Relaxed structures from a DFT study of these cases:
- bis(tert-butylimido)bis(dimethylamido)molybdenum adsorbed on a full inhibitor layer of butylphosphonic acid (bound by BuPO3H2 + OH* → PC4H10O3* + H2O; 5.4 per nm²) on amorphous Al2O3 with 7.2 OH per nm²
- the reaction [C4H9O3P]H* + Mo(NtBu)2(NMe2)2 → [C4H9O3P]Mo(NtBu)2(NMe2)* + HNMe2 (Mo(NtBu)2(NMe2)2 = bis(tert-butylimido)bis(dimethylamido)molybdenum) at a full inhibitor layer of butylphosphonic acid (bound by BuPO3H2 + OH* → PC4H10O3* + H2O; 5.4 per nm²) on amorphous Al2O3 with 7.2 OH per nm²
- the reaction O-H* + Mo(NtBu)2(NMe2)2 → O-Mo(NtBu)2(NMe2)* + HNMe2 (Mo(NtBu)2(NMe2)2 = bis(tert-butylimido)bis(dimethylamido)molybdenum) at a full inhibitor layer of butylphosphonic acid (bound by BuPO3H2 + OH* → PC4H10O3* + H2O; 5.4 per nm²) on amorphous Al2O3 with 7.2 OH per nm²
- bis(tert-butylimido)bis(dimethylamido)molybdenum adsorbed on a full inhibitor layer of butylphosphonic acid (bound by BuPO3H2 + OH* → PC4H10O3* + H2O; 5.4 per nm²), less one molecule per cell, on amorphous Al2O3 with 7.2 OH per nm²
- the reaction O-H* + Mo(NtBu)2(NMe2)2 → O-Mo(NtBu)2(NMe2)* + HNMe2 (Mo(NtBu)2(NMe2)2 = bis(tert-butylimido)bis(dimethylamido)molybdenum) at a full inhibitor layer of butylphosphonic acid (bound by BuPO3H2 + OH* → PC4H10O3* + H2O; 5.4 per nm²), less one molecule per cell, on amorphous Al2O3 with 7.2 OH per nm²
- the reaction [C4H9O3P]H* + Mo(NtBu)2(NMe2)2 → [C4H9O3P]Mo(NtBu)2(NMe2)* + HNMe2 (Mo(NtBu)2(NMe2)2 = bis(tert-butylimido)bis(dimethylamido)molybdenum) at a full inhibitor layer of butylphosphonic acid (bound by BuPO3H2 + OH* → PC4H10O3* + H2O; 5.4 per nm²), less one molecule per cell, on amorphous Al2O3 with 7.2 OH per nm²

They can include metastable forms and reference structures, such as a clean host or a free molecule. Learned potentials proposed many of the starting structures, and made any amorphous part.

A slab (Al36C32H89MoN4O71P5), relaxed in r2SCAN+rVV10 with the first 52 atoms held:
238
Lattice="10.3634 0 0 -0.0736 10.699 0 0 0 35" pbc="T T F"
H 0.559 4.656 6
H 9.607 0.713 6.199
H 5.632 10.403 6.731
O 0.467 5.129 6.829
O 9.748 10.666 6.761
H 9.216 6.821 7.071
O 5.081 10.394 7.52
H 5.85 3.325 7.611
H 1.074 0.032 7.696
O 8.667 6.339 7.703
O 9.895 2.857 7.856
O 7.309 9.059 7.923
O 7.394 1.112 8.008
O 5.21 2.731 8.013
O 2.407 3.369 8.13
Al 9.449 4.684 8.081
Al 1.776 5.05 8.104
O 2.843 6.349 8.106
Al 8.641 10.293 8.097
O 1.708 0.529 8.281
Al 1.059 2.227 8.485
Al 5.694 1.061 8.626
O 7.882 4.029 8.639
O 9.609 8.793 8.656
Al 8.473 2.212 8.85
Al 5.698 9.097 8.78
Al 8.071 7.672 8.858
O 3.776 9.044 9.201
Al 3.864 3.176 9.336
O 0.419 4.942 9.326
O 9.387 0.712 9.424
Al 3.141 7.388 9.432
O 4.031 1.361 9.509
O 6.329 7.542 9.528
Al 2.936 10.63 9.5
O 5.972 10.427 9.972
Al 6.879 4.149 10.114
O 0.801 2.328 10.245
O 5.134 4.168 10.174
Al 10.305 8.272 10.16
O 1.593 7.613 10.329
O 9.011 7.104 10.36
O 7.605 2.534 10.503
O 2.728 4.054 10.619
Al 0.226 0.58 10.739
O 4.096 6.629 10.674
Al 0.954 4.024 10.781
O 1.936 10.629 10.955
O 7.274 5.504 11.122
Al 5.875 6.843 11.183
O 9.971 9.604 11.252
Al 4.009 4.947 11.604
Al 8.912 5.922 11.703
Al 5.869 10.232 11.697
O 10.039 4.514 11.926
Al 8.255 1.917 12.028
Al 2.002 7.264 12.106
O 6.247 8.495 12.172
O 9.903 1.353 12.27
O 4.413 0.179 12.371
O 7.187 0.536 12.532
O 4.597 3.429 12.573
O 2.466 5.608 12.614
O 5.244 5.899 12.628
O 0.305 7.451 12.686
Al 2.542 10.344 12.658
Al 10.089 9.154 12.911
Al 4.143 1.821 13.136
O 7.79 3.242 13.125
O 2.785 8.546 13.077
O 2.462 1.468 13.321
O 8.61 5.964 13.461
O 0.894 10.275 13.476
Al 6.097 3.556 13.552
Al 0.729 1.329 13.832
Al 6.999 8.542 13.803
Al 9.373 4.321 13.864
O 8.725 8.647 13.857
Al 6.876 0.783 14.298
O 5.566 1.943 14.254
Al 2.147 5.312 14.349
Al 5.025 6.11 14.325
O 10.251 2.793 14.429
Al 9.817 6.982 14.393
O 0.425 5.421 14.61
O 6.214 9.88 14.703
O 5.918 4.694 14.841
O 6.211 7.32 14.801
O 3.388 6.59 14.852
O 3.009 3.98 15.109
O 0.858 8.077 15.143
Al 2.658 8.244 15.066
O 8.252 1.044 15.247
O 3.458 9.944 15.23
O 8.34 4.029 15.634
H 2.792 10.587 15.566
O 1.103 0.731 15.694
Al 9.076 2.466 15.744
H 6.5 7.183 15.727
O 8.967 7.18 16.018
H 0.528 8.353 16.009
Al 5.09 9.924 16.067
H 8.839 10.47 16.211
Al 6.655 4.347 16.456
O 3.373 2.053 16.621
P 3.452 3.596 16.559
H 4.289 1.534 16.736
O 5.379 0.698 16.902
O 4.839 4.073 16.94
O 2.756 8.115 16.95
O 9.527 10.167 16.868
P 0.3 0.64 16.981
H 9.342 4.641 17.03
O 5.207 8.481 17.016
O 7.046 6.002 17.085
O 9.927 1.976 17.22
H 1.267 3.806 17.305
P 8.486 6.513 17.288
H 2.164 5.315 17.557
C 2.211 4.227 17.668
O 9.448 5.344 17.712
H 5.568 1.013 17.838
O 7.159 3.289 17.818
P 3.999 7.906 17.87
O 4.242 6.524 18.347
H 1.484 9.871 18.274
C 1.208 0.198 18.431
H 2.089 0.843 18.492
H 7.844 8.426 18.5
C 8.552 7.611 18.675
H 9.556 8.052 18.672
H 3.604 10.047 18.867
H 5.227 5.003 18.952
C 2.444 3.835 19.127
O 5.498 1.91 19.158
H 2.806 2.802 19.187
P 6.416 3.093 19.168
C 3.863 9.057 19.252
H 0.355 3.466 19.504
H 3.24 4.453 19.544
H 5.913 9.664 19.533
H 9.677 10.485 19.534
O 5.746 4.468 19.593
C 0.339 0.306 19.692
H 0.09 1.356 19.866
H 3.022 8.725 19.868
C 1.193 3.982 19.985
H 0.904 5.038 20.031
H 8.871 5.969 20.036
H 7.228 6.583 20.042
C 8.278 6.888 19.995
C 5.116 9.19 20.119
H 8.424 3.66 20.342
H 8.07 1.93 20.387
H 5.479 8.2 20.415
C 7.626 2.926 20.487
H 1.128 9.354 20.746
C 0.958 10.422 20.914
H 2.028 0.166 21.021
H 4.564 0.326 21.025
H 4.151 6.535 21.107
H 1.881 7.181 21.053
H 9.693 8.058 21.085
H 8.058 8.685 21.146
C 8.643 7.761 21.182
H 1.671 2.366 21.342
C 1.426 3.429 21.384
C 4.829 10.037 21.356
H 6.876 10.644 21.724
H 6.05 2.483 21.895
C 6.959 3.096 21.856
H 2.268 3.929 21.867
H 4.009 9.571 21.914
H 0.548 3.547 22.025
H 6.628 4.134 21.959
C 1.786 6.975 22.13
H 9.506 10.245 22.091
H 1.398 5.954 22.239
C 4.128 6.383 22.194
C 0.164 10.617 22.197
C 6.039 10.194 22.265
H 4.009 5.303 22.364
H 0.175 0.975 22.466
C 8.43 7.055 22.508
H 1.04 7.662 22.538
H 9.014 6.13 22.555
H 5.088 6.685 22.614
H 7.379 6.788 22.643
H 6.366 9.227 22.659
N 3.06 7.161 22.797
H 8.144 1.677 22.958
C 7.855 2.731 23.031
H 8.785 3.31 22.979
H 0.635 10.08 23.023
H 5.894 0.14 23.12
H 8.729 7.678 23.354
H 10.304 4.833 24.249
H 2.37 0.583 24.273
H 3.757 10.285 24.328
H 6.211 2.456 24.417
C 7.163 2.991 24.363
H 6.95 4.056 24.486
H 2.215 3.857 24.598
Mo 2.873 7.561 24.72
C 2.828 10.513 24.852
H 6.974 6.64 24.956
N 2.011 9.321 24.995
H 7.772 2.672 25.211
H 0.19 10.355 25.222
C 10.188 4.984 25.323
H 6.994 8.381 25.274
N 1.802 6.359 25.41
N 4.488 7.552 25.414
H 9.556 5.86 25.478
C 2.088 3.971 25.676
H 9.684 4.112 25.748
C 6.871 7.398 25.733
C 0.79 9.585 25.729
H 3.157 0.248 25.83
H 0.193 8.679 25.809
C 1.198 5.185 25.975
H 1.635 3.06 26.074
H 3.072 4.1 26.128
H 5.373 5.138 26.188
C 5.499 7.287 26.405
H 7.665 7.25 26.469
H 1.004 9.957 26.743
C 5.32 5.882 26.985
H 5.5 9.341 27.095
C 1.039 5.37 27.488
H 4.346 5.798 27.47
C 5.374 8.341 27.512
H 6.099 5.662 27.719
H 0.415 6.24 27.699
H 0.57 4.49 27.935
H 2.012 5.523 27.956
H 4.387 8.282 27.975
H 6.134 8.182 28.281

A slab (Al36C32H89MoN4O71P5), relaxed in r2SCAN+rVV10 with the first 52 atoms held:
238
Lattice="10.3634 0 0 -0.0736 10.699 0 0 0 35" pbc="T T F"
H 0.559 4.656 6
H 9.607 0.713 6.199
H 5.632 10.403 6.731
O 0.467 5.129 6.829
O 9.748 10.666 6.761
H 9.216 6.821 7.071
O 5.081 10.394 7.52
H 5.85 3.325 7.611
H 1.074 0.032 7.696
O 8.667 6.339 7.703
O 9.895 2.857 7.856
O 7.309 9.059 7.923
O 7.394 1.112 8.008
O 5.21 2.731 8.013
O 2.407 3.369 8.13
Al 9.449 4.684 8.081
Al 1.776 5.05 8.104
O 2.843 6.349 8.106
Al 8.641 10.293 8.097
O 1.708 0.529 8.281
Al 1.059 2.227 8.485
Al 5.694 1.061 8.626
O 7.882 4.029 8.639
O 9.609 8.793 8.656
Al 8.473 2.212 8.85
Al 5.698 9.097 8.78
Al 8.071 7.672 8.858
O 3.776 9.044 9.201
Al 3.864 3.176 9.336
O 0.419 4.942 9.326
O 9.387 0.712 9.424
Al 3.141 7.388 9.432
O 4.031 1.361 9.509
O 6.329 7.542 9.528
Al 2.936 10.63 9.5
O 5.972 10.427 9.972
Al 6.879 4.149 10.114
O 0.801 2.328 10.245
O 5.134 4.168 10.174
Al 10.305 8.272 10.16
O 1.593 7.613 10.329
O 9.011 7.104 10.36
O 7.605 2.534 10.503
O 2.728 4.054 10.619
Al 0.226 0.58 10.739
O 4.096 6.629 10.674
Al 0.954 4.024 10.781
O 1.936 10.629 10.955
O 7.274 5.504 11.122
Al 5.875 6.843 11.183
O 9.971 9.604 11.252
Al 4.009 4.947 11.604
Al 8.913 5.921 11.704
Al 5.872 10.237 11.7
O 10.036 4.514 11.922
Al 8.255 1.92 12.025
Al 2.005 7.261 12.106
O 6.256 8.502 12.178
O 9.902 1.354 12.272
O 4.415 0.181 12.376
O 7.193 0.537 12.543
O 4.592 3.43 12.573
O 2.478 5.607 12.616
O 5.247 5.903 12.618
O 0.309 7.448 12.687
Al 2.539 10.348 12.656
Al 10.088 9.146 12.917
Al 4.142 1.824 13.141
O 7.777 3.25 13.102
O 2.788 8.548 13.079
O 2.46 1.467 13.328
O 8.614 5.97 13.465
O 0.892 10.274 13.474
Al 6.093 3.566 13.552
Al 0.722 1.33 13.836
Al 7.012 8.551 13.808
Al 9.352 4.318 13.869
O 8.739 8.633 13.894
Al 6.883 0.801 14.309
O 5.563 1.951 14.26
Al 5.022 6.136 14.308
O 10.245 2.797 14.433
Al 2.162 5.295 14.351
Al 9.84 6.958 14.405
O 0.443 5.401 14.59
O 6.235 9.89 14.718
O 5.879 4.712 14.831
O 3.391 6.591 14.847
O 6.218 7.331 14.801
O 3.038 3.97 15.124
O 0.867 8.073 15.136
Al 2.661 8.243 15.053
O 3.472 9.937 15.249
O 8.239 1.089 15.283
O 8.275 4.022 15.576
H 2.81 10.59 15.571
O 1.086 0.731 15.691
H 6.533 7.123 15.71
Al 9.088 2.514 15.77
H 0.559 8.281 16.029
O 9.098 7.054 16.094
Al 5.106 9.915 16.078
H 8.786 10.567 16.192
Al 6.661 4.365 16.416
O 3.39 1.999 16.591
P 3.488 3.543 16.556
H 4.308 1.496 16.743
O 9.468 10.209 16.841
O 5.414 0.683 16.926
O 4.897 3.968 16.946
O 2.739 8.084 16.941
P 0.275 0.638 16.972
O 7.007 6.042 17.037
O 5.187 8.473 17.029
O 9.943 1.994 17.239
H 1.298 3.911 17.271
P 8.441 6.523 17.343
C 2.274 4.188 17.683
H 2.358 5.279 17.659
H 5.645 1.019 17.836
O 7.291 3.467 17.891
P 3.976 7.882 17.863
H 8.724 4.509 18.026
O 9.255 5.342 17.99
H 7.663 8.546 18.175
H 1.4 9.791 18.235
O 4.236 6.497 18.334
C 1.183 0.135 18.406
H 2.1 0.725 18.45
H 9.361 8.325 18.527
C 8.389 7.823 18.559
H 3.588 10.019 18.859
H 5.249 5.091 18.994
H 2.384 2.587 19.134
C 2.411 3.681 19.118
O 5.634 1.994 19.156
P 6.499 3.207 19.217
C 3.816 9.023 19.25
H 0.334 4.011 19.523
H 3.382 3.962 19.53
H 5.916 9.398 19.489
O 5.778 4.555 19.633
H 9.673 10.483 19.558
C 0.351 0.284 19.686
H 0.13 1.344 19.846
H 2.959 8.701 19.846
C 1.297 4.234 19.993
H 1.38 5.327 20.004
H 7.262 6.62 19.979
C 8.046 7.387 19.988
C 5.067 9.102 20.117
H 9.699 6.039 20.3
H 8.256 2.129 20.357
C 7.711 3.062 20.535
H 8.433 3.883 20.462
H 5.298 8.106 20.506
H 7.618 8.248 20.506
H 1.216 9.353 20.715
C 9.25 6.906 20.786
H 10.015 7.693 20.774
H 4.808 0.393 20.852
C 0.989 10.407 20.905
H 2.029 0.209 21.032
H 3.739 5.717 21.067
C 4.943 10.099 21.264
H 1.138 2.614 21.418
C 1.319 3.692 21.412
H 1.869 7.049 21.459
H 7.058 10.491 21.519
H 6.221 2.329 21.913
C 7.047 3.05 21.914
H 2.28 3.87 21.896
H 4.089 9.83 21.895
H 0.553 4.161 22.035
H 6.596 4.03 22.099
C 4.106 5.791 22.098
H 4.961 6.484 22.088
H 9.572 10.003 22.078
C 6.205 10.149 22.113
C 8.892 6.57 22.225
C 0.168 10.518 22.18
H 8.146 5.771 22.268
H 2.91 8.225 22.274
H 0.036 0.863 22.429
H 4.474 4.81 22.405
C 2.287 7.334 22.437
H 6.451 9.16 22.513
H 8.469 7.439 22.74
H 9.769 6.242 22.788
H 8.421 1.712 22.878
H 2.801 1.821 22.893
H 6.172 0.131 22.96
C 8.012 2.714 23.043
H 8.865 3.403 23.013
N 3.057 6.244 22.992
H 0.695 10.077 23.029
H 1.468 7.605 23.102
H 4.411 1.741 23.615
C 3.352 1.552 23.795
H 3.214 0.483 23.981
H 0.812 2.566 24.319
C 7.343 2.779 24.407
H 6.517 2.067 24.469
H 6.93 3.774 24.592
N 3.154 3.767 24.769
H 9.096 5.368 24.808
Mo 2.857 5.507 24.798
H 9.756 7.824 24.861
C 2.862 2.373 24.995
C 1.355 2.175 25.182
H 8.043 2.551 25.213
H 1.117 1.114 25.296
N 1.297 6.042 25.407
C 9.393 5.271 25.853
C 9.995 7.708 25.919
H 3.29 8.148 25.884
H 5.059 8.215 25.934
H 9.753 4.254 26.012
N 4.234 6.274 25.97
H 4.683 2.058 26.136
H 1.017 2.709 26.072
H 6.323 6.044 26.123
C 0.125 6.282 26.202
H 0.404 8.434 26.181
C 3.606 1.93 26.261
H 5.375 4.556 26.309
C 4.177 7.68 26.313
H 3.405 0.876 26.471
H 8.512 5.428 26.48
C 5.393 5.621 26.532
H 9.098 7.928 26.503
H 3.284 2.526 27.116
H 4.146 7.822 27.404
H 5.428 5.752 27.624
C 0.506 6.147 27.681
H 0.859 5.134 27.886
H 1.307 6.846 27.931
H 10.008 6.355 28.32

A slab (Al36C20H59O71P5), relaxed in r2SCAN+rVV10 with the first 52 atoms held:
191
Lattice="10.3634 0 0 -0.0736 10.699 0 0 0 32.5" pbc="T T F"
H 0.559 4.656 6
H 9.607 0.713 6.199
H 5.632 10.403 6.731
O 0.467 5.129 6.829
O 9.748 10.666 6.761
H 9.216 6.821 7.071
O 5.081 10.394 7.52
H 5.85 3.325 7.611
H 1.074 0.032 7.696
O 8.667 6.339 7.703
O 9.895 2.857 7.856
O 7.309 9.059 7.923
O 7.394 1.112 8.008
O 5.21 2.731 8.013
O 2.407 3.369 8.13
Al 9.449 4.684 8.081
Al 1.776 5.05 8.104
O 2.843 6.349 8.106
Al 8.641 10.293 8.097
O 1.708 0.529 8.281
Al 1.059 2.227 8.485
Al 5.694 1.061 8.626
O 7.882 4.029 8.639
O 9.609 8.793 8.656
Al 8.473 2.212 8.85
Al 5.698 9.097 8.78
Al 8.071 7.672 8.858
O 3.776 9.044 9.201
Al 3.864 3.176 9.336
O 0.419 4.942 9.326
O 9.387 0.712 9.424
Al 3.141 7.388 9.432
O 4.031 1.361 9.509
O 6.329 7.542 9.528
Al 2.936 10.63 9.5
O 5.972 10.427 9.972
Al 6.879 4.149 10.114
O 0.801 2.328 10.245
O 5.134 4.168 10.174
Al 10.305 8.272 10.16
O 1.593 7.613 10.329
O 9.011 7.104 10.36
O 7.605 2.534 10.503
O 2.728 4.054 10.619
Al 0.226 0.58 10.739
O 4.096 6.629 10.674
Al 0.954 4.024 10.781
O 1.936 10.629 10.955
O 7.274 5.504 11.122
Al 5.875 6.843 11.183
O 9.971 9.604 11.252
Al 4.009 4.947 11.604
Al 8.912 5.923 11.704
Al 5.87 10.233 11.698
O 10.039 4.515 11.926
Al 8.255 1.917 12.028
Al 2.001 7.263 12.106
O 6.246 8.497 12.177
O 9.902 1.352 12.269
O 4.414 0.178 12.373
O 7.188 0.536 12.538
O 4.597 3.428 12.572
O 2.465 5.607 12.612
O 5.244 5.9 12.627
O 0.305 7.452 12.688
Al 2.542 10.343 12.658
Al 10.086 9.154 12.912
Al 4.143 1.821 13.138
O 7.789 3.241 13.124
O 2.786 8.545 13.077
O 2.462 1.467 13.321
O 8.611 5.968 13.461
O 0.894 10.274 13.474
Al 6.096 3.556 13.55
Al 0.728 1.329 13.831
Al 6.998 8.547 13.81
Al 9.372 4.323 13.865
O 8.724 8.649 13.861
Al 6.878 0.786 14.305
O 5.565 1.944 14.257
Al 2.149 5.305 14.347
Al 5.025 6.112 14.323
O 10.25 2.792 14.425
Al 9.82 6.983 14.395
O 0.428 5.422 14.61
O 6.214 9.884 14.713
O 5.922 4.699 14.835
O 3.388 6.586 14.847
O 6.206 7.325 14.808
O 3.013 3.97 15.103
O 0.859 8.078 15.143
Al 2.659 8.239 15.061
O 3.457 9.94 15.232
O 8.246 1.052 15.266
O 8.349 4.043 15.622
H 2.788 10.582 15.563
O 1.101 0.729 15.687
Al 9.077 2.475 15.746
H 6.505 7.177 15.729
O 8.975 7.183 16.026
H 0.536 8.346 16.014
Al 5.085 9.927 16.076
H 8.844 10.488 16.256
Al 6.659 4.351 16.445
O 3.353 2.056 16.643
P 3.45 3.595 16.559
H 4.269 1.53 16.756
O 5.353 0.701 16.917
O 4.845 4.057 16.93
O 2.763 8.1 16.943
O 9.538 10.195 16.91
P 0.317 0.665 16.987
H 9.343 4.643 17.028
O 5.209 8.495 17.038
O 7.053 6.004 17.089
O 9.951 2.005 17.216
H 1.258 3.877 17.287
P 8.493 6.515 17.295
H 2.208 5.358 17.501
C 2.213 4.273 17.646
O 9.448 5.339 17.717
H 5.565 1.014 17.848
O 7.17 3.265 17.777
P 4.003 7.874 17.862
O 4.268 6.481 18.289
H 1.465 9.895 18.318
C 1.253 0.247 18.429
H 2.168 0.843 18.423
H 7.89 8.447 18.503
C 8.579 7.617 18.684
H 9.591 8.038 18.672
H 5.272 5.005 18.933
H 3.584 9.973 18.918
P 6.457 3.088 19.147
C 2.411 3.944 19.124
O 5.536 1.909 19.175
H 2.469 2.859 19.265
C 3.828 8.971 19.282
H 3.365 4.347 19.462
O 5.802 4.471 19.566
H 5.906 9.44 19.591
H 9.755 10.674 19.624
C 0.437 0.477 19.708
H 0.335 4.103 19.666
H 0.225 1.547 19.807
H 1.233 5.596 19.82
H 2.967 8.617 19.858
C 1.296 4.514 19.991
H 7.244 6.6 20.041
C 8.292 6.916 20.013
H 8.893 6.004 20.082
H 8.531 3.633 20.189
C 5.058 9.074 20.183
H 8.12 1.925 20.349
C 7.716 2.94 20.419
H 5.333 8.082 20.56
H 4.555 0.298 20.921
H 1.268 9.601 20.853
H 2.148 0.447 21.007
C 1.087 10.677 20.951
H 8.055 8.75 21.106
C 8.61 7.811 21.201
H 9.674 8.079 21.173
C 4.808 10.04 21.339
C 1.527 4.233 21.468
H 6.916 0.016 21.62
H 1.593 3.157 21.655
C 7.148 3.211 21.815
H 2.464 4.679 21.807
H 6.852 4.262 21.873
H 6.232 2.627 21.958
H 3.984 9.656 21.952
H 0.721 4.631 22.088
C 0.379 0.251 22.226
C 6.032 10.278 22.211
H 9.681 10.483 22.19
H 0.231 1.323 22.371
C 8.281 7.142 22.527
H 8.847 6.214 22.646
H 7.219 6.888 22.582
H 9.081 3.4 22.735
H 6.398 9.349 22.654
H 8.347 1.822 22.931
C 8.129 2.894 22.934
H 5.884 0.272 23.025
H 0.827 10.562 23.103
H 8.516 7.789 23.375
C 7.599 3.31 24.299
H 7.416 4.387 24.334
H 6.653 2.809 24.519
H 8.301 3.062 25.097

A slab (Al36C20H59O71P5), relaxed in r2SCAN+rVV10 with the first 52 atoms held:
191
Lattice="10.3634 0 0 -0.0736 10.699 0 0 0 32.5" pbc="T T F"
H 0.559 4.656 6
H 9.607 0.713 6.199
H 5.632 10.403 6.731
O 0.467 5.129 6.829
O 9.748 10.666 6.761
H 9.216 6.821 7.071
O 5.081 10.394 7.52
H 5.85 3.325 7.611
H 1.074 0.032 7.696
O 8.667 6.339 7.703
O 9.895 2.857 7.856
O 7.309 9.059 7.923
O 7.394 1.112 8.008
O 5.21 2.731 8.013
O 2.407 3.369 8.13
Al 9.449 4.684 8.081
Al 1.776 5.05 8.104
O 2.843 6.349 8.106
Al 8.641 10.293 8.097
O 1.708 0.529 8.281
Al 1.059 2.227 8.485
Al 5.694 1.061 8.626
O 7.882 4.029 8.639
O 9.609 8.793 8.656
Al 8.473 2.212 8.85
Al 5.698 9.097 8.78
Al 8.071 7.672 8.858
O 3.776 9.044 9.201
Al 3.864 3.176 9.336
O 0.419 4.942 9.326
O 9.387 0.712 9.424
Al 3.141 7.388 9.432
O 4.031 1.361 9.509
O 6.329 7.542 9.528
Al 2.936 10.63 9.5
O 5.972 10.427 9.972
Al 6.879 4.149 10.114
O 0.801 2.328 10.245
O 5.134 4.168 10.174
Al 10.305 8.272 10.16
O 1.593 7.613 10.329
O 9.011 7.104 10.36
O 7.605 2.534 10.503
O 2.728 4.054 10.619
Al 0.226 0.58 10.739
O 4.096 6.629 10.674
Al 0.954 4.024 10.781
O 1.936 10.629 10.955
O 7.274 5.504 11.122
Al 5.875 6.843 11.183
O 9.971 9.604 11.252
Al 4.009 4.947 11.604
Al 8.892 5.926 11.689
Al 5.816 10.249 11.704
O 10.019 4.479 11.885
Al 8.183 1.948 12.083
Al 1.999 7.261 12.08
O 6.212 8.515 12.194
O 9.848 1.384 12.282
O 4.354 0.201 12.381
O 2.451 5.591 12.527
O 7.128 0.546 12.554
O 5.264 5.906 12.647
O 0.285 7.436 12.634
O 4.552 3.46 12.662
Al 2.48 10.375 12.663
Al 10.058 9.138 12.903
O 2.748 8.558 13.058
Al 4.058 1.838 13.168
O 7.696 3.242 13.24
O 2.367 1.47 13.368
O 0.842 10.273 13.449
O 8.645 5.872 13.453
Al 9.587 4.304 13.693
Al 6.012 3.543 13.77
Al 6.983 8.56 13.824
O 8.711 8.588 13.844
Al 0.567 1.312 13.909
Al 6.829 0.8 14.319
O 5.456 1.89 14.314
Al 2.221 5.25 14.256
Al 9.861 6.935 14.315
O 0.523 5.405 14.441
Al 5.068 6.12 14.358
O 10.063 2.812 14.533
O 3.384 6.552 14.703
O 6.288 7.3 14.844
O 6.202 9.877 14.759
Al 2.641 8.186 14.964
O 2.811 3.812 15.071
O 5.734 4.686 15.051
O 0.855 8.067 15.09
O 8.201 1.113 15.252
O 3.441 9.836 15.299
H 2.813 10.539 15.571
O 0.759 0.621 15.653
H 6.749 6.995 15.661
O 9.123 6.917 15.943
Al 8.807 2.642 16.001
H 0.512 8.243 15.976
Al 5.076 9.887 16.126
H 8.525 10.527 16.171
O 3.052 1.662 16.377
O 9.2 4.426 16.363
P 3.111 3.214 16.463
O 7.107 3.065 16.608
H 4.012 1.306 16.656
H 6.556 2.271 16.691
O 2.824 7.804 16.835
O 9.154 10.095 16.838
P 8.735 5.788 16.888
P -0.002 0.487 16.956
O 5.248 0.681 16.961
O 4.479 3.489 16.993
Al 5.927 4.548 16.997
O 7.218 5.848 17.039
O 4.667 6.047 17.135
O 5.199 8.496 17.145
H 0.921 3.82 17.241
O 9.746 1.841 17.35
P 4.144 7.41 17.52
C 1.934 3.837 17.646
H 2.229 4.889 17.764
H 5.375 1.004 17.909
H 1.238 9.496 17.903
C 0.97 10.507 18.236
H 1.976 0.377 18.261
H 0.241 6.09 18.308
C 9.53 6.276 18.425
H 9.41 7.367 18.42
O 6.115 4.245 18.836
H 1.322 2.257 18.945
C 2.033 3.079 18.977
H 3.026 2.631 19.102
O 5.395 1.787 19.247
C 3.915 7.48 19.292
H 5.58 9.548 19.374
H 6.007 6.964 19.459
H 3.316 8.362 19.53
H 9.715 9.931 19.546
H 3.316 6.604 19.558
C 0.311 10.451 19.616
C 9.003 5.715 19.736
P 5.878 3.091 19.803
H 9.162 4.633 19.771
H 7.919 5.85 19.782
H 7.806 8.573 19.831
H 0.155 0.768 19.954
H 0.732 4.414 20.014
C 5.258 7.518 20.035
H 8.084 2.375 20.155
C 1.694 3.934 20.188
H 2.407 4.769 20.278
H 1.337 8.71 20.314
C 5.738 8.948 20.274
H 4.088 4.057 20.539
C 7.209 8.995 20.644
C 1.205 9.75 20.633
H 2.2 10.211 20.615
C 7.326 2.807 20.82
H 7.554 10.016 20.813
O 4.867 3.648 20.932
H 0.387 6.29 20.87
C 9.662 6.399 20.931
H 9.47 7.473 20.861
H 5.17 6.991 20.99
H 5.128 9.413 21.057
H 7.706 3.767 21.172
H 0.812 2.417 21.444
C 1.635 3.134 21.482
H 7.415 8.412 21.547
H 2.56 2.577 21.649
H 6.502 0.995 21.651
H 8.984 0.966 21.961
C 7.048 1.877 22.001
H 9.997 9.391 22.091
C 0.655 9.779 22.052
H 1.47 3.781 22.346
C 9.169 5.876 22.272
H 0.71 0.098 22.446
H 9.42 4.82 22.4
H 8.082 5.967 22.353
C 8.329 1.442 22.698
H 6.389 2.384 22.712
H 1.268 9.174 22.724
H 8.868 2.327 23.057
H 9.614 6.426 23.103
H 7.485 10.286 23.506
C 8.078 0.483 23.853
H 9.011 0.167 24.325
H 7.456 0.949 24.621
